Relaxed crystal structures

LiNbGa2 (P4/mmm), relaxed in r2SCAN:
{"group": "P4/mmm", "cell": {"a": 3.994, "c": 3.767}, "sites": [["Nb", "1a", 0, 0, 0], ["Li", "1c", 0.5, 0.5, 0], ["Ga", "2e", 0, 0.5, 0.5]]}

TaNbZn4Ga2 (P4/mmm), relaxed in r2SCAN:
{"group": "P4/mmm", "cell": {"a": 3.871, "c": 7.953}, "sites": [["Nb", "1a", 0, 0, 0], ["Ta", "1b", 0, 0, 0.5], ["Ga", "1c", 0.5, 0.5, 0], ["Ga", "1d", 0.5, 0.5, 0.5], ["Zn", "4i", 0, 0.5, 0.2506]]}

NbCuGa2 (P4/mmm), relaxed in r2SCAN:
{"group": "P4/mmm", "cell": {"a": 3.943, "c": 3.772}, "sites": [["Nb", "1a", 0, 0, 0], ["Cu", "1c", 0.5, 0.5, 0], ["Ga", "2e", 0, 0.5, 0.5]]}

NbVZn4Ga2 (P4/mmm), relaxed in r2SCAN:
{"group": "P4/mmm", "cell": {"a": 3.821, "c": 7.862}, "sites": [["Nb", "1a", 0, 0, 0], ["V", "1b", 0, 0, 0.5], ["Ga", "1c", 0.5, 0.5, 0], ["Ga", "1d", 0.5, 0.5, 0.5], ["Zn", "4i", 0, 0.5, 0.2586]]}

Nb2Zn3Ga3 (Fmmm), relaxed in r2SCAN:
{"group": "Fmmm", "cell": {"a": 7.749, "b": 7.948, "c": 7.846}, "sites": [["Nb", "8e", 0.25, 0.25, 0], ["Ga", "8c", 0, 0.25, 0.25], ["Zn", "8d", 0.25, 0, 0.25], ["Ga", "4a", 0, 0, 0], ["Zn", "4b", 0, 0, 0.5]]}

NbMoZn4Ga2 (P4/mmm), relaxed in r2SCAN:
{"group": "P4/mmm", "cell": {"a": 3.861, "c": 7.859}, "sites": [["Nb", "1a", 0, 0, 0], ["Mo", "1b", 0, 0, 0.5], ["Ga", "1c", 0.5, 0.5, 0], ["Ga", "1d", 0.5, 0.5, 0.5], ["Zn", "4i", 0, 0.5, 0.2545]]}

Nb2CuZn3Ga2 (Fmmm), relaxed in r2SCAN:
{"group": "Fmmm", "cell": {"a": 7.718, "b": 7.978, "c": 7.658}, "sites": [["Nb", "8e", 0.25, 0.25, 0], ["Ga", "8c", 0, 0.25, 0.25], ["Zn", "8d", 0.25, 0, 0.25], ["Cu", "4a", 0, 0, 0], ["Zn", "4b", 0, 0, 0.5]]}

NbRu4Ga3 (Im-3m), relaxed in r2SCAN:
{"group": "Im-3m", "cell": {"a": 6.076}, "sites": [["Nb", "2a", 0, 0, 0], ["Ga", "6b", 0, 0.5, 0.5], ["Ru", "8c", 0.25, 0.25, 0.25]]}

TiNbRu4Ga2 (P4/mmm), relaxed in PBEsol:
{"group": "P4/mmm", "cell": {"a": 4.297, "c": 6.082}, "sites": [["Nb", "1a", 0, 0, 0], ["Ti", "1d", 0.5, 0.5, 0.5], ["Ga", "1c", 0.5, 0.5, 0], ["Ga", "1b", 0, 0, 0.5], ["Ru", "4i", 0, 0.5, 0.2527]]}

NbRu3RhGa3 (R-3m), relaxed in PBEsol:
{"group": "R-3m", "cell": {"a": 8.548, "c": 5.265}, "sites": [["Nb", "3a", 0, 0, 0], ["Rh", "3b", 0, 0, 0.5], ["Ga", "9e", 0.5, 0, 0], ["Ru", "9d", 0.5, 0, 0.5]]}

NbCuGaAl (Pmmm), relaxed in r2SCAN:
{"group": "Pmmm", "cell": {"a": 3.971, "b": 3.914, "c": 3.776}, "sites": [["Nb", "1a", 0, 0, 0], ["Cu", "1f", 0.5, 0.5, 0], ["Ga", "1g", 0, 0.5, 0.5], ["Al", "1d", 0.5, 0, 0.5]]}

NbZn2Ga (Cmcm), relaxed in r2SCAN:
{"group": "Cmcm", "cell": {"a": 5.376, "b": 9.587, "c": 4.728}, "sites": [["Nb", "4c", 0, 0.326, 0.25], ["Ga", "4c", 0, 0.8327, 0.25], ["Zn", "8g", 0.2531, 0.0772, 0.25]]}
